Relaxed crystal structures

CaNiScO4 (C2/c), relaxed in r2SCAN+U:
{"group": "C2/c", "cell": {"a": 10.746, "b": 5.728, "c": 5.983, "beta": 99.93}, "sites": [["Ca", "4c", 0.25, 0.25, 0], ["Ni", "4d", 0.25, 0.25, 0.5], ["Sc", "4e", 0, 0.1439, 0.25], ["O", "8f", 0.1175, 0.0588, 0.558], ["O", "8f", 0.144, 0.3943, 0.2803]]}

CaNiScO4 (P21/c), relaxed in r2SCAN+U:
{"group": "P2_1/n", "cell": {"a": 10.876, "b": 9.018, "c": 3.097, "beta": 86.74}, "sites": [["Ca", "4e", 0.6541, 0.7551, 0.2505], ["Ni", "4e", 0.1012, 0.4277, 0.2636], ["Sc", "4e", 0.6118, 0.422, 0.2322], ["O", "4e", 0.1646, 0.2251, 0.2354], ["O", "4e", 0.4763, 0.1162, 0.2172], ["O", "4e", 0.7899, 0.514, 0.2082], ["O", "4e", 0.4216, 0.4212, 0.2569]]}

CaNiScO4 (P21/c), relaxed in r2SCAN+U:
{"group": "P2_1/c", "cell": {"a": 3.092, "b": 10.636, "c": 9.281, "beta": 87.23}, "sites": [["Ca", "4e", 0.2496, 0.6599, 0.7627], ["Sc", "4e", 0.2668, 0.1061, 0.4092], ["Ni", "4e", 0.2325, 0.6105, 0.4484], ["O", "4e", 0.3031, 0.163, 0.1929], ["O", "4e", 0.2378, 0.4729, 0.1192], ["O", "4e", 0.237, 0.7735, 0.5318], ["O", "4e", 0.2219, 0.4347, 0.4144]]}

CaNiScO4 (P21/c), relaxed in r2SCAN+U:
{"group": "P2_1/c", "cell": {"a": 3.101, "b": 9.924, "c": 10.246, "beta": 104.75}, "sites": [["Ca", "4e", 0.4096, 0.2513, 0.1405], ["Ni", "4e", 0.1414, 0.0625, -0.1097], ["Sc", "4e", 0.1466, 0.073, 0.3784], ["O", "4e", 0.7707, 0.3883, 0.0172], ["O", "4e", 0.0638, 0.2667, 0.3097], ["O", "4e", 0.462, 0.5101, 0.2585], ["O", "4e", 0.203, 0.6026, 0.4817]]}

CaNiScO4 (P21/c), relaxed in r2SCAN+U:
{"group": "P2_1/c", "cell": {"a": 6.114, "b": 10.767, "c": 9.252, "beta": 91.42}, "sites": [["Ca", "4e", 0.1219, 0.6471, 0.7578], ["Ca", "4e", 0.6286, 0.6672, 0.7538], ["Ni", "4e", 0.1259, 0.1043, 0.424], ["Sc", "4e", 0.6266, 0.1043, 0.4158], ["Sc", "4e", 0.1234, 0.6123, 0.4277], ["Ni", "4e", 0.6207, 0.6106, 0.4427], ["O", "4e", 0.1162, 0.1641, 0.2258], ["O", "4e", 0.6181, 0.1672, 0.2017], ["O", "4e", 0.1319, 0.4651, 0.1145], ["O", "4e", 0.6436, 0.485, 0.117], ["O", "4e", 0.1099, 0.7871, 0.5249], ["O", "4e", 0.6203, 0.7762, 0.5125], ["O", "4e", 0.1333, 0.423, 0.4198], ["O", "4e", 0.6227, 0.4324, 0.412]]}

CaNiScO4 (Pc), relaxed in r2SCAN+U:
{"group": "Pc", "cell": {"a": 6.087, "b": 10.798, "c": 9.24, "beta": 89.55}, "sites": [["Ca", "2a", 0.125, 0.4001, 0.757], ["Ca", "2a", 0.6285, 0.4168, 0.7516], ["Ca", "2a", 0.874, 0.1027, 0.2434], ["Ca", "2a", 0.3685, 0.0872, 0.2506], ["Ni", "2a", 0.1271, 0.8506, 0.424], ["Ni", "2a", 0.6222, 0.3613, 0.4403], ["Ni", "2a", 0.87, 0.6503, 0.5782], ["Ni", "2a", 0.3696, 0.1388, 0.5663], ["Sc", "2a", 0.6246, 0.8589, 0.4152], ["Sc", "2a", 0.1202, 0.3621, 0.4296], ["Sc", "2a", 0.3716, 0.6415, 0.583], ["Sc", "2a", 0.8759, 0.1398, 0.5729], ["O", "2a", 0.1235, 0.9111, 0.2259], ["O", "2a", 0.6262, 0.9284, 0.2068], ["O", "2a", 0.1285, 0.2163, 0.1125], ["O", "2a", 0.6361, 0.2336, 0.1169], ["O", "2a", 0.0998, 0.541, 0.5249], ["O", "2a", 0.627, 0.5308, 0.5078], ["O", "2a", 0.1212, 0.1762, 0.4151], ["O", "2a", 0.62, 0.1793, 0.4178], ["O", "2a", 0.8638, 0.5913, 0.7825], ["O", "2a", 0.3649, 0.575, 0.7904], ["O", "2a", 0.8907, 0.2719, 0.8876], ["O", "2a", 0.3598, 0.2663, 0.8785], ["O", "2a", 0.8967, 0.96, 0.4776], ["O", "2a", 0.3556, 0.9613, 0.4802], ["O", "2a", 0.8755, 0.3261, 0.59], ["O", "2a", 0.3857, 0.331, 0.5813]]}

CaNiScO4 (P2/c), relaxed in r2SCAN+U:
{"group": "P2/c", "cell": {"a": 5.846, "b": 5.957, "c": 5.433, "beta": 110.93}, "sites": [["Ni", "2e", 0, 0.1242, 0.25], ["Sc", "2e", 0, 0.6273, 0.25], ["Ca", "2f", 0.5, 0.8524, 0.25], ["O", "4g", 0.2096, 0.102, 0.9661], ["O", "4g", 0.1846, 0.6433, 0.978]]}

CaNiScO4 (P21/c), relaxed in r2SCAN+U:
{"group": "P2_1/c", "cell": {"a": 11.221, "b": 5.076, "c": 5.672, "beta": 85.63}, "sites": [["Ni", "4e", 0.2369, 0.0057, 0.7441], ["Ca", "4e", 0.3941, 0.0082, 0.3067], ["Sc", "4e", 0.1062, 0.0021, 0.1763], ["O", "4e", 0.4035, 0.933, 0.7085], ["O", "4e", 0.0691, 0.1251, 0.8137], ["O", "4e", 0.2656, 0.1934, 0.0582], ["O", "4e", 0.19, 0.798, 0.4382]]}

CaNiScO4 (P21/c), relaxed in r2SCAN+U:
{"group": "P2_1/c", "cell": {"a": 11.14, "b": 5.202, "c": 5.463, "beta": 87.56}, "sites": [["Ni", "2a", 0, 0, 0], ["Ni", "2d", 0.5, 0, 0.5], ["Sc", "4e", 0.1445, -0.0091, 0.5786], ["Ca", "4e", 0.3539, 0.0014, 0.0555], ["O", "4e", 0.1579, 0.877, 0.9442], ["O", "4e", 0.0478, 0.1989, 0.3171], ["O", "4e", 0.3131, 0.0595, 0.5028], ["O", "4e", 0.5224, 0.2204, 0.2152]]}

CaNiScO4 (P-1), relaxed in r2SCAN+U:
{"group": "P-1", "cell": {"a": 5.102, "b": 5.595, "c": 6.16, "alpha": 114.73, "beta": 89.01, "gamma": 90.04}, "sites": [["Ni", "1a", 0, 0, 0], ["Ni", "1e", 0.5, 0.5, 0], ["Sc", "2i", 0.9964, 0.7211, 0.282], ["Ca", "2i", 0.4997, 0.2017, 0.2935], ["O", "2i", 0.9252, 0.1226, 0.3614], ["O", "2i", 0.6156, 0.6214, 0.3161], ["O", "2i", 0.1936, 0.354, 0.0753], ["O", "2i", 0.3045, 0.8138, 0.0791]]}

CaNiScO4 (P212121), relaxed in r2SCAN+U:
{"group": "P2_12_12_1", "cell": {"a": 10.946, "b": 5.183, "c": 5.566}, "sites": [["Ni", "4a", 0.0034, -0.0009, 0.0048], ["Sc", "4a", 0.1424, 0.99, 0.5874], ["Ca", "4a", 0.8518, -0.001, 0.4242], ["O", "4a", 0.1828, 0.9245, 0.959], ["O", "4a", 0.8395, 0.1186, 0.0216], ["O", "4a", 0.0431, 0.1895, 0.3239], ["O", "4a", 0.9669, 0.7854, 0.7008]]}

CaNiScO4 (Pnma), relaxed in r2SCAN+U:
{"group": "Pnma", "cell": {"a": 11.172, "b": 6.428, "c": 5.128}, "sites": [["Sc", "4a", 0, 0, 0], ["Ca", "4c", 0.2769, 0.25, 0.9912], ["Ni", "4c", 0.0877, 0.25, 0.4287], ["O", "4c", 0.0796, 0.25, 0.7824], ["O", "4c", 0.4401, 0.25, 0.2674], ["O", "8d", 0.1499, 0.0253, 0.25]]}

CaNiScO4 (P21), relaxed in r2SCAN+U:
{"group": "P2_1", "cell": {"a": 3.149, "b": 8.868, "c": 5.467, "beta": 88.26}, "sites": [["Ni", "2a", 0.0026, 0, 0.7572], ["Sc", "2a", 0.5136, 0.3253, 0.8347], ["Ca", "2a", 0.4848, 0.682, 0.6586], ["O", "2a", 0.5346, 0.0429, 0.9848], ["O", "2a", 0.451, 0.943, 0.5034], ["O", "2a", 0.0076, 0.3092, 0.0998], ["O", "2a", -0.0123, 0.7014, 0.3494]]}

CaNiScO4 (Pc), relaxed in r2SCAN+U:
{"group": "Pc", "cell": {"a": 5.224, "b": 5.54, "c": 11.005, "beta": 89.64}, "sites": [["Sc", "2a", 0, 0.7629, 0], ["Ni", "2a", 0.501, 0.2549, 0.0025], ["Sc", "2a", 0.9997, 0.3299, 0.1504], ["Ni", "2a", 0.0073, 0.1801, 0.8587], ["Ca", "2a", 0.501, 0.8301, 0.1651], ["Ca", "2a", 0.5021, 0.6752, 0.8495], ["O", "2a", 0.9171, 0.6944, 0.1859], ["O", "2a", 0.0918, 0.8088, 0.8154], ["O", "2a", 0.6285, 0.226, 0.1618], ["O", "2a", 0.3694, 0.2858, 0.8471], ["O", "2a", 0.2063, 0.0725, 0.0436], ["O", "2a", 0.8023, 0.4341, 0.9635], ["O", "2a", 0.3106, 0.5324, 0.0466], ["O", "2a", 0.6884, 0.9763, 0.9612]]}

CaScGaO4 (P212121), no spin, relaxed in r2SCAN+U:
{"group": "P2_12_12_1", "cell": {"a": 11.119, "b": 5.285, "c": 5.482}, "sites": [["Ga", "4a", 0.0002, -0.0065, 0.0083], ["Sc", "4a", 0.1477, 0.9851, 0.5764], ["Ca", "4a", 0.851, -0.0006, 0.4494], ["O", "4a", 0.1841, 0.919, 0.9506], ["O", "4a", 0.8368, 0.1234, 0.0367], ["O", "4a", 0.0443, 0.1755, 0.3102], ["O", "4a", 0.9676, 0.779, 0.7184]]}

CaScGaO4 (P21/c), no spin, relaxed in r2SCAN+U:
{"group": "P2_1/c", "cell": {"a": 5.308, "b": 5.495, "c": 11.073, "beta": 89.77}, "sites": [["Ga", "2a", 0, 0, 0], ["Ga", "2d", 0.5, 0.5, 0], ["Sc", "4e", -0.0098, 0.5728, 0.1464], ["Ca", "4e", 0.5034, 0.0671, 0.1509], ["O", "4e", 0.9131, 0.9449, 0.1848], ["O", "4e", 0.6244, 0.4747, 0.1633], ["O", "4e", 0.1838, 0.3059, 0.0387], ["O", "4e", 0.2871, 0.7924, 0.0405]]}

CaNiScO4 (P21/c), relaxed in HSE06:
{"group": "P2_1/c", "cell": {"a": 5.148, "b": 5.511, "c": 11.032, "beta": 89.11}, "sites": [["Ni", "2a", 0, 0, 0], ["Ni", "2d", 0.5, 0.5, 0], ["Sc", "4e", -0.0043, 0.583, 0.1435], ["Ca", "4e", 0.5028, 0.0703, 0.1493], ["O", "4e", 0.925, 0.9474, 0.1876], ["O", "4e", 0.6156, 0.4762, 0.1584], ["O", "4e", 0.1974, 0.3196, 0.0356], ["O", "4e", 0.3041, 0.7753, 0.0416]]}

CaNiScO4 (P2/c), relaxed in HSE06:
{"group": "P2/c", "cell": {"a": 5.857, "b": 5.937, "c": 5.438, "beta": 111.18}, "sites": [["Ni", "2e", 0, 0.1243, 0.25], ["Sc", "2e", 0, 0.6277, 0.25], ["Ca", "2f", 0.5, 0.8524, 0.25], ["O", "4g", 0.2083, 0.1004, 0.9639], ["O", "4g", 0.1823, 0.6448, 0.9776]]}

CaNiScO4 (P-1), relaxed in r2SCAN+U:
{"group": "P-1", "cell": {"a": 3.094, "b": 9.187, "c": 10.676, "alpha": 89.36, "beta": 88.22, "gamma": 88.04}, "sites": [["Ca", "2i", 0.2234, 0.2532, 0.1726], ["Ca", "2i", 0.2468, 0.7582, 0.3605], ["Ni", "2i", 0.2352, 0.4371, 0.3936], ["Ni", "2i", 0.2846, 0.9185, 0.5976], ["Sc", "2i", 0.231, 0.9296, 0.1161], ["Sc", "2i", 0.2608, 0.4207, 0.8898], ["O", "2i", 0.1948, 0.0331, 0.2928], ["O", "2i", 0.228, 0.4196, 0.5691], ["O", "2i", 0.2383, 0.5056, 0.2267], ["O", "2i", 0.2452, 0.6253, 0.9808], ["O", "2i", 0.2643, 0.2104, 0.8174], ["O", "2i", 0.2738, 0.9197, 0.9216], ["O", "2i", 0.2676, 0.1104, 0.5272], ["O", "2i", 0.2961, 0.7097, 0.6482]]}
